Relaxed structures from a DFT study of Mn on Ga's site at the threading mixed (a+c) dislocation in GaN (P63mc)

They can include metastable forms and reference structures, such as a clean host or a free molecule. Learned potentials proposed many of the starting structures, and made any amorphous part.

The defect in the dipole's cell (Ga335MnN336, charge +2, net moment 2 μB), relaxed in r2SCAN:
672
Lattice="19.2073 -19.3712 2.4399 18.9034 19.3712 -3.2153 0 0 10.3674" pbc="T T T"
N 21.713 9.221 -1.775
N 16.96 11.989 -1.833
N 23.342 12.004 -1.795
N 15.463 14.835 -1.762
N 20.177 11.986 -1.746
N 18.732 14.766 -1.64
N 21.926 14.768 -1.63
Ga 28.028 7.48 -1.528
Ga 13.682 10.144 -1.513
Ga 15.297 7.276 -1.36
Ga 26.447 10.183 -1.384
N 20.621 17.538 -1.424
N 17.432 17.565 -1.433
Ga 15.351 12.935 -1.271
Ga 24.904 7.443 -1.214
Ga 16.901 10.107 -1.25
Ga 23.3 10.17 -1.183
Ga 24.942 12.929 -1.19
Ga 26.6 4.743 -1.148
Ga 18.547 7.346 -1.131
Ga 21.752 7.397 -1.087
Ga 20.119 10.134 -1.139
Ga 18.586 12.895 -1.107
Ga 21.782 12.913 -1.083
Ga 17.162 15.692 -0.984
Ga 20.325 4.617 -0.913
Ga 23.492 4.667 -0.948
Ga 20.369 15.674 -0.928
Ga 28.568 2.117 -0.797
Ga 25.429 1.947 -0.717
Ga 19.077 18.449 -0.707
Ga 35.325 0.95 -0.636
Ga 32.197 1.203 -0.634
Ga 19.133 1.825 -0.624
Ga 22.285 1.878 -0.638
Ga 27.285 -0.747 -0.425
N 32.563 4.779 -0.422
Ga 24.191 -0.871 -0.337
N 7.075 4.65 -0.267
Ga 12.849 0.538 -0.124
Ga 34.154 3.758 -0.135
N 10.351 4.577 -0.095
Ga 26.178 -3.621 0.044
Ga 9.879 0.845 0.036
Ga 6.727 0.918 0.044
N 8.863 7.41 -0.036
Ga 29.388 -3.47 0.084
Ga 3.561 0.923 0.055
N 31.244 -4.366 0.231
N 29.532 4.838 0.234
N 10.535 10.231 0.151
Ga 16.795 -3.798 0.312
Ga 5.438 3.701 0.271
Ga 8.649 3.666 0.343
N 12.118 7.32 0.251
Ga 28.015 -6.361 0.419
N 13.722 4.398 0.422
N 27.97 7.495 0.41
Ga 7.208 6.476 0.471
N 13.74 10.138 0.46
Ga 11.925 3.57 0.571
N 15.334 7.263 0.612
N 26.403 10.2 0.559
N 12.208 -4.762 0.716
Ga 31.173 4.147 0.656
Ga 10.424 6.409 0.665
N 24.883 7.435 0.731
N 16.925 10.109 0.716
N 15.401 12.95 0.703
Ga 15.402 -6.583 0.823
Ga 31.273 -6.281 0.79
N 26.577 4.717 0.792
N 18.566 7.325 0.832
N 20.118 10.136 0.817
N 23.277 10.177 0.767
N 24.897 12.958 0.759
N 10.647 -7.425 0.869
N 17.127 4.496 0.933
Ga 29.597 6.651 0.856
N 21.754 7.383 0.866
Ga 12.085 9.188 0.911
N 18.588 12.914 0.853
N 21.757 12.935 0.87
N 33.423 -1.672 0.988
N 20.356 4.583 1.046
N 23.506 4.64 1
Ga 13.674 6.275 1.043
Ga 28.016 9.302 1.043
N 17.186 15.727 0.978
N 20.344 15.709 1.028
N 28.66 2.054 1.144
Ga 13.771 11.959 1.14
N 7.552 -7.373 1.225
Ga 13.851 -4.054 1.178
N 25.48 1.912 1.24
Ga 15.301 9.137 1.222
N 19.044 18.492 1.247
Ga 12.281 -6.573 1.322
N 9.227 -4.655 1.258
Ga 33.082 -3.555 1.266
N 35.33 1.011 1.326
N 32.202 1.309 1.301
N 19.167 1.78 1.335
N 22.327 1.844 1.319
Ga 26.491 6.564 1.296
Ga 24.877 9.268 1.331
N 30.219 -0.529 1.372
N 16.011 1.635 1.354
Ga 28.169 3.881 1.381
Ga 16.958 6.385 1.417
Ga 18.524 9.188 1.42
Ga 16.971 11.956 1.385
Ga 23.348 12.002 1.44
Ga 10.694 -9.223 1.482
N 6.162 -4.596 1.492
N 27.316 -0.76 1.524
Ga 23.362 6.498 1.511
Ga 21.721 9.232 1.456
Ga 20.176 11.974 1.481
Ga 15.577 14.773 1.457
N 11.201 -1.978 1.56
N 24.236 -0.901 1.62
Ga 15.596 3.505 1.59
Ga 20.189 6.451 1.551
Ga 18.749 14.738 1.585
Ga 21.922 14.751 1.6
N 8.056 -1.84 1.682
N 14.763 -1.367 1.701
N 17.904 -1.058 1.721
N 21.08 -0.959 1.66
Ga 35.117 -0.877 1.742
Ga 18.803 3.65 1.745
Ga 25.111 3.77 1.664
Ga 9.167 -6.491 1.768
Ga 10.833 -3.815 1.842
N 4.891 -1.823 1.762
Ga 32.065 -0.588 1.848
N 12.832 0.572 1.806
Ga 21.984 3.709 1.763
N 34.12 3.835 1.799
Ga 17.447 17.532 1.798
Ga 20.611 17.516 1.804
N 19.877 -3.748 2.02
N 23.028 -3.7 1.951
N 26.203 -3.638 2.009
N 29.16 -3.205 1.959
N 3.584 0.948 2.009
N 6.751 0.948 1.998
N 9.894 0.889 1.987
Ga 23.955 0.975 2.034
Ga 27.133 1.134 1.971
N 23.061 -14.718 2.129
Ga 7.769 -3.698 2.129
Mn 28.915 -1.505 2.13
Ga 17.666 0.828 2.104
Ga 20.798 0.916 2.075
Ga 30.414 1.721 2.063
Ga 33.835 1.982 2.124
N 19.884 -14.726 2.187
N 21.631 -6.483 2.194
N 24.83 -6.437 2.192
N 16.776 -3.883 2.249
N 5.463 3.727 2.228
N 21.625 -11.977 2.272
N 24.83 -11.951 2.268
N 23.276 -9.214 2.272
Ga 4.635 -3.683 2.255
Ga 14.654 0.576 2.25
N 8.68 3.705 2.306
N 16.756 -14.677 2.365
N 18.464 -11.977 2.42
N 20.094 -9.249 2.357
N 26.505 -9.159 2.353
N 18.48 -6.539 2.368
N 28.097 -6.302 2.394
Ga 19.551 -1.883 2.438
Ga 22.704 -1.83 2.38
Ga 25.842 -1.768 2.368
Ga 12.877 -1.397 2.404
Ga 9.705 -0.997 2.385
N 7.232 6.497 2.431
Ga 19.598 -18.456 2.525
Ga 16.39 -2.036 2.53
Ga 3.345 -0.919 2.493
Ga 6.519 -0.923 2.453
N 11.958 3.599 2.53
N 31.035 3.749 2.469
N 16.939 -9.258 2.606
N 10.461 6.432 2.631
Ga 21.468 -15.682 2.724
N 15.332 -11.938 2.726
Ga 21.489 -4.618 2.693
Ga 24.654 -4.566 2.687
Ga 11.562 1.699 2.721
Ga 2.038 1.849 2.735
Ga 8.381 1.821 2.732
Ga 5.207 1.856 2.716
Ga 18.325 -15.685 2.827
N 15.346 -6.56 2.761
N 31.402 -6.318 2.792
Ga 27.919 -4.388 2.846
Ga 32.67 4.675 2.829
N 29.543 6.562 2.791
Ga 20.058 -12.92 2.936
Ga 23.222 -12.9 2.859
Ga 21.7 -10.149 2.941
Ga 24.884 -10.107 2.929
Ga 20.093 -7.41 2.949
Ga 23.247 -7.362 2.855
Ga 26.463 -7.284 2.931
Ga 18.39 -4.683 2.855
N 12.126 9.187 2.883
N 13.791 -9.235 2.993
N 13.733 -3.778 2.997
Ga 7.095 4.619 2.954
N 13.735 6.288 3.021
N 27.971 9.263 2.982
Ga 18.552 -10.167 3.108
Ga 28.089 -10.103 3.071
Ga 10.355 4.528 3.117
N 13.776 12.002 3.108
Ga 16.932 -12.896 3.158
N 12.204 -11.884 3.173
Ga 16.973 -7.439 3.225
Ga 29.7 -7.26 3.212
N 33.222 -3.545 3.248
N 26.446 6.506 3.238
Ga 8.849 7.38 3.179
N 15.33 9.142 3.192
N 12.22 -6.521 3.261
Ga 15.322 -4.72 3.322
N 28.089 3.76 3.323
N 24.854 9.245 3.277
N 16.987 11.971 3.349
Ga 15.416 -10.138 3.428
N 10.639 -9.196 3.423
N 16.985 6.367 3.382
N 18.538 9.185 3.38
N 21.716 9.22 3.409
Ga 10.498 10.177 3.361
N 20.187 11.981 3.438
N 23.346 12.003 3.389
N 15.55 14.804 3.421
N 15.537 3.515 3.529
Ga 29.665 4.784 3.471
N 20.182 6.426 3.508
N 23.334 6.465 3.46
Ga 12.08 7.28 3.461
N 18.759 14.759 3.545
Ga 13.832 -12.787 3.562
N 25.051 3.722 3.608
N 21.936 14.766 3.554
Ga 13.845 -7.436 3.656
N 9.108 -6.454 3.711
Ga 31.812 -4.697 3.686
N 35.11 -0.832 3.695
N 18.766 3.618 3.704
N 21.94 3.665 3.717
Ga 13.756 4.405 3.658
Ga 28.031 7.478 3.654
Ga 13.707 10.105 3.689
Ga 12.27 -10.089 3.848
N 10.739 -3.734 3.777
N 28.772 -1.315 3.818
N 32.108 -0.594 3.755
Ga 15.304 7.263 3.827
Ga 26.449 10.182 3.799
N 20.631 17.537 3.761
N 17.458 17.558 3.757
N 27.04 1.096 3.922
Ga 16.914 10.095 3.938
Ga 15.389 12.91 3.924
Ga 12.355 -4.719 3.962
N 20.749 0.864 4.029
N 23.897 0.922 3.991
N 30.313 1.37 3.965
Ga 26.605 4.742 4.035
Ga 24.906 7.443 3.97
Ga 20.124 10.132 4.046
Ga 23.302 10.17 4.001
Ga 24.944 12.929 3.994
Ga 10.713 -7.401 4.114
N 7.705 -3.65 4.075
N 17.621 0.786 4.053
N 33.808 2.066 4.084
Ga 17.082 4.545 4.148
Ga 18.551 7.342 4.054
Ga 21.752 7.398 4.098
Ga 18.6 12.889 4.079
Ga 21.788 12.912 4.101
N 4.586 -3.643 4.206
Ga 33.487 -1.746 4.241
N 14.617 0.547 4.183
Ga 23.489 4.675 4.237
Ga 17.197 15.683 4.216
N 22.663 -1.882 4.335
N 25.812 -1.804 4.32
N 12.826 -1.327 4.34
N 9.647 -0.946 4.344
Ga 20.326 4.616 4.272
Ga 20.381 15.673 4.259
N 19.507 -1.939 4.393
N 3.296 -0.877 4.447
N 6.462 -0.877 4.408
Ga 28.606 2.106 4.385
N 19.615 -18.424 4.481
Ga 7.579 -7.369 4.466
Ga 9.259 -4.68 4.502
N 16.392 -2.115 4.48
Ga 30.331 -0.598 4.496
Ga 35.332 0.955 4.548
Ga 22.284 1.881 4.546
Ga 25.414 1.981 4.479
Ga 19.087 18.446 4.48
N 21.47 -4.655 4.647
N 24.708 -4.584 4.65
Ga 32.181 1.226 4.575
Ga 15.986 1.708 4.577
Ga 19.134 1.824 4.561
N 21.484 -15.658 4.678
Ga 6.16 -4.611 4.728
N 11.501 1.784 4.679
N 1.986 1.889 4.688
N 5.162 1.896 4.671
N 8.342 1.87 4.688
N 18.326 -15.651 4.778
N 23.234 -12.88 4.814
N 23.248 -7.366 4.811
N 18.326 -4.74 4.8
N 28.14 -4.38 4.84
Ga 11.149 -2.067 4.793
Ga 27.256 -0.666 4.77
N 32.584 4.806 4.756
N 20.052 -12.902 4.886
N 21.693 -10.142 4.892
N 24.899 -10.097 4.887
N 20.059 -7.426 4.897
N 26.502 -7.285 4.894
Ga 8.027 -1.875 4.909
Ga 14.736 -1.285 4.939
Ga 17.882 -0.997 4.944
Ga 21.05 -0.92 4.888
Ga 24.191 -0.86 4.854
N 7.075 4.645 4.916
N 28.118 -10.102 5.036
Ga 4.87 -1.846 4.99
Ga 34.163 3.768 5.046
N 16.9 -12.875 5.1
N 18.52 -10.165 5.053
Ga 12.85 0.537 5.06
N 10.353 4.573 5.089
N 8.86 7.395 5.146
Ga 18.082 -17.515 5.238
N 16.908 -7.471 5.168
N 29.763 -7.284 5.182
Ga 23.034 -3.665 5.177
Ga 26.29 -3.582 5.222
Ga 9.88 0.844 5.219
Ga 3.564 0.923 5.238
Ga 6.729 0.917 5.228
N 15.21 -4.81 5.259
Ga 19.873 -3.709 5.252
N 10.529 10.192 5.332
Ga 19.944 -14.757 5.421
Ga 23.101 -14.745 5.357
N 15.358 -10.164 5.369
Ga 21.636 -6.456 5.425
Ga 24.828 -6.407 5.418
N 29.519 4.842 5.414
N 12.121 7.311 5.435
N 13.752 -12.858 5.5
Ga 21.659 -11.986 5.504
Ga 24.841 -11.964 5.49
Ga 23.285 -9.202 5.501
N 31.558 -4.519 5.536
Ga 16.801 -3.798 5.495
Ga 5.438 3.699 5.454
Ga 8.65 3.664 5.527
Ga 16.845 -14.719 5.609
Ga 20.123 -9.237 5.593
Ga 26.492 -9.166 5.568
N 13.772 -7.474 5.596
Ga 18.504 -6.509 5.608
Ga 28.088 -6.332 5.581
N 13.727 4.395 5.608
N 27.965 7.497 5.594
Ga 18.521 -11.99 5.659
Ga 7.205 6.468 5.654
N 13.735 10.147 5.657
N 26.401 10.201 5.743
N 12.207 -10.128 5.787
Ga 16.988 -9.266 5.847
Ga 29.856 -3.608 5.766
Ga 11.927 3.568 5.755
Ga 31.18 4.212 5.808
Ga 10.425 6.404 5.849
N 15.334 7.266 5.799
N 12.21 -4.762 5.9
N 24.885 7.431 5.916
N 16.924 10.11 5.902
N 15.385 12.944 5.886
N 24.895 12.959 5.942
Ga 15.398 -11.974 5.967
Ga 15.405 -6.582 6.006
N 26.582 4.704 5.977
Ga 29.59 6.656 6.038
N 18.567 7.326 6.016
N 20.117 10.136 6.002
N 23.277 10.177 5.951
N 18.58 12.913 6.037
N 10.649 -7.425 6.052
Ga 31.35 -6.434 6.064
N 17.128 4.497 6.118
N 21.756 7.381 6.051
Ga 12.086 9.182 6.095
N 21.753 12.935 6.054
Ga 13.849 -9.26 6.237
N 33.498 -1.708 6.19
N 30.384 -1.515 6.179
N 20.358 4.582 6.231
N 23.515 4.632 6.187
Ga 13.676 6.274 6.227
Ga 28.013 9.304 6.226
N 17.135 15.714 6.174
N 20.327 15.706 6.214
N 28.71 2.016 6.342
Ga 13.722 12.011 6.331
Ga 12.274 -11.916 6.417
N 7.555 -7.373 6.408
N 9.23 -4.655 6.442
Ga 13.853 -4.053 6.36
N 25.508 1.889 6.438
Ga 15.293 9.148 6.407
N 19.025 18.488 6.434
Ga 12.283 -6.572 6.505
Ga 33.212 -3.593 6.508
N 35.327 0.997 6.506
N 32.115 1.169 6.52
N 16.012 1.635 6.538
N 19.17 1.779 6.52
N 22.336 1.84 6.504
Ga 26.492 6.555 6.478
Ga 24.877 9.266 6.515
Ga 28.168 3.854 6.558
Ga 16.958 6.388 6.601
Ga 18.521 9.191 6.604
Ga 21.72 9.231 6.64
Ga 16.954 11.964 6.568
Ga 23.345 12.003 6.623
Ga 15.468 14.773 6.637
Ga 10.695 -9.222 6.665
N 6.166 -4.597 6.676
N 11.202 -1.977 6.744
N 27.412 -0.843 6.723
Ga 20.189 6.451 6.735
Ga 23.364 6.493 6.695
Ga 20.17 11.976 6.665
N 21.088 -0.961 6.844
N 24.25 -0.912 6.808
Ga 15.593 3.507 6.771
Ga 18.718 14.739 6.767
Ga 21.911 14.752 6.784
N 4.896 -1.823 6.946
N 8.058 -1.84 6.866
N 14.765 -1.366 6.885
N 17.907 -1.058 6.905
Ga 35.133 -0.888 6.932
Ga 18.804 3.65 6.929
Ga 21.987 3.706 6.947
Ga 25.12 3.752 6.853
Ga 9.168 -6.491 6.952
Ga 10.835 -3.815 7.026
Ga 31.975 -0.764 6.981
N 12.833 0.572 6.99
N 34.1 3.793 6.978
Ga 17.416 17.524 6.976
Ga 20.598 17.514 6.987
N 23.051 -3.703 7.133
Ga 27.179 1.06 7.146
N 18.027 -17.467 7.192
N 19.886 -3.748 7.203
N 26.283 -3.667 7.18
N 3.585 0.948 7.194
N 6.752 0.948 7.182
N 9.895 0.889 7.171
Ga 23.968 0.966 7.219
N 23.061 -14.721 7.312
Ga 7.772 -3.698 7.313
Ga 17.668 0.829 7.287
Ga 20.803 0.914 7.259
Ga 30.472 1.911 7.294
Ga 33.804 1.925 7.29
N 19.887 -14.724 7.37
N 24.825 -11.965 7.448
N 21.633 -6.483 7.377
N 24.832 -6.45 7.376
N 16.78 -3.881 7.432
Ga 4.64 -3.683 7.44
Ga 14.655 0.576 7.434
N 5.462 3.726 7.412
N 21.625 -11.978 7.455
N 20.094 -9.246 7.54
N 23.273 -9.218 7.455
N 26.489 -9.201 7.529
N 28.064 -6.447 7.54
Ga 25.877 -1.778 7.53
Ga 28.993 -1.784 7.493
N 8.68 3.705 7.49
N 16.766 -14.669 7.553
N 18.467 -11.973 7.604
N 18.482 -6.537 7.55
Ga 19.555 -1.883 7.621
Ga 22.714 -1.833 7.565
Ga 12.879 -1.397 7.588
Ga 9.706 -0.997 7.569
Ga 6.521 -0.923 7.637
N 31.038 3.786 7.626
N 7.23 6.495 7.615
Ga 19.603 -18.454 7.709
N 29.588 -3.751 7.65
Ga 16.392 -2.035 7.713
Ga 3.349 -0.919 7.678
N 11.959 3.6 7.714
N 16.942 -9.254 7.789
N 10.46 6.433 7.815
Ga 21.469 -15.683 7.908
N 15.34 -11.927 7.908
N 15.347 -6.558 7.945
Ga 21.499 -4.618 7.874
Ga 24.678 -4.573 7.859
Ga 11.563 1.7 7.905
Ga 2.037 1.847 7.919
Ga 8.382 1.821 7.916
Ga 5.208 1.855 7.9
Ga 18.33 -15.683 8.012
Ga 23.219 -12.906 8.043
Ga 23.243 -7.365 8.038
N 31.366 -6.364 8.008
Ga 18.395 -4.682 8.037
Ga 27.896 -4.586 8.035
Ga 32.687 4.671 8.02
N 29.54 6.563 7.974
Ga 20.059 -12.92 8.12
Ga 21.698 -10.151 8.124
Ga 24.872 -10.127 8.112
Ga 20.094 -7.409 8.133
Ga 26.438 -7.344 8.115
Ga 7.094 4.617 8.138
N 12.113 9.197 8.068
N 13.791 -9.233 8.177
N 13.734 -3.777 8.179
N 13.731 6.294 8.205
N 27.97 9.263 8.166
Ga 16.936 -12.891 8.343
Ga 18.553 -10.164 8.292
Ga 28.082 -10.124 8.255
Ga 10.355 4.529 8.301
N 13.714 12.064 8.3
N 12.203 -11.883 8.359
Ga 16.974 -7.436 8.409
Ga 29.678 -7.308 8.401
N 12.219 -6.52 8.445
N 33.108 -3.577 8.449
N 26.444 6.504 8.421
Ga 8.847 7.38 8.363
N 15.312 9.164 8.376
Ga 15.324 -4.718 8.505
N 28.086 3.756 8.502
N 24.852 9.245 8.46
Ga 10.488 10.191 8.545
Ga 15.42 -10.13 8.612
N 10.638 -9.195 8.606
Ga 31.346 -4.479 8.633
N 16.98 6.375 8.566
N 23.334 6.46 8.644
Ga 12.077 7.288 8.644
N 18.53 9.192 8.564
Ga 13.842 -12.767 8.746
N 15.535 3.518 8.711
Ga 29.652 4.799 8.67
N 20.18 6.428 8.691
Ga 13.845 -7.434 8.84
N 25.058 3.702 8.796
Ga 13.754 4.409 8.84
N 9.107 -6.453 8.895
N 35.068 -0.84 8.886
N 31.996 -0.631 8.931
N 18.764 3.62 8.887
N 21.94 3.662 8.9
Ga 12.269 -10.086 9.031
N 10.739 -3.733 8.961
Ga 12.355 -4.717 9.146
N 27.07 1.017 9.094
N 30.278 1.385 9.123
N 17.619 0.787 9.236
N 20.748 0.864 9.212
N 23.897 0.911 9.173
N 33.807 2.053 9.239
Ga 10.712 -7.4 9.297
N 7.702 -3.65 9.259
Ga 17.079 4.549 9.33
N 4.58 -3.644 9.391
Ga 33.419 -1.763 9.387
N 28.898 -1.7 9.41
N 14.616 0.548 9.367
N 22.654 -1.886 9.519
N 25.801 -1.834 9.487
N 12.825 -1.326 9.524
N 9.645 -0.945 9.528
N 19.501 -1.939 9.576
N 3.288 -0.878 9.632
N 6.459 -0.876 9.593
N 19.614 -18.425 9.666
Ga 7.577 -7.368 9.65
Ga 9.257 -4.679 9.686
N 16.389 -2.115 9.664
N 21.442 -4.662 9.827
N 24.631 -4.608 9.819
Ga 30.258 -0.485 9.794
Ga 15.984 1.71 9.76
N 21.481 -15.66 9.862
Ga 6.156 -4.611 9.912
N 11.499 1.785 9.863
N 1.982 1.888 9.872
N 5.16 1.897 9.855
N 8.34 1.871 9.872
N 18.321 -15.658 9.962
N 23.229 -12.886 9.998
N 23.225 -7.38 9.994
N 18.316 -4.742 9.982
N 27.85 -4.557 9.973
Ga 11.148 -2.066 9.977
N 20.046 -12.907 10.07
N 21.684 -10.149 10.076
N 24.885 -10.114 10.072
N 20.049 -7.432 10.081
N 26.455 -7.332 10.085
Ga 8.025 -1.874 10.093
Ga 14.734 -1.284 10.123
Ga 17.878 -0.996 10.127
Ga 21.045 -0.92 10.071
N 18.514 -10.172 10.238
N 28.11 -10.106 10.222
Ga 4.865 -1.846 10.174
N 16.891 -12.89 10.286
Ga 18.076 -17.521 10.422
N 16.904 -7.474 10.352
N 29.705 -7.279 10.376
N 15.205 -4.811 10.442
Ga 19.858 -3.71 10.436
Ga 22.997 -3.672 10.36
Ga 23.098 -14.748 10.541
Ga 19.94 -14.761 10.605
N 15.355 -10.168 10.553
Ga 21.623 -6.461 10.609
Ga 24.799 -6.424 10.599
N 13.75 -12.866 10.685
Ga 21.655 -11.991 10.688
Ga 24.835 -11.972 10.676
Ga 23.275 -9.212 10.685
Ga 16.831 -14.739 10.788
Ga 18.515 -11.999 10.843
Ga 20.117 -9.242 10.777
Ga 26.475 -9.185 10.756
N 13.769 -7.475 10.78
Ga 18.497 -6.511 10.792
N 12.206 -10.13 10.97
Ga 16.985 -9.269 11.032
Ga 15.397 -11.978 11.154
Ga 13.848 -9.261 11.421
Ga 12.274 -11.917 11.601
N 18.021 -17.471 12.376
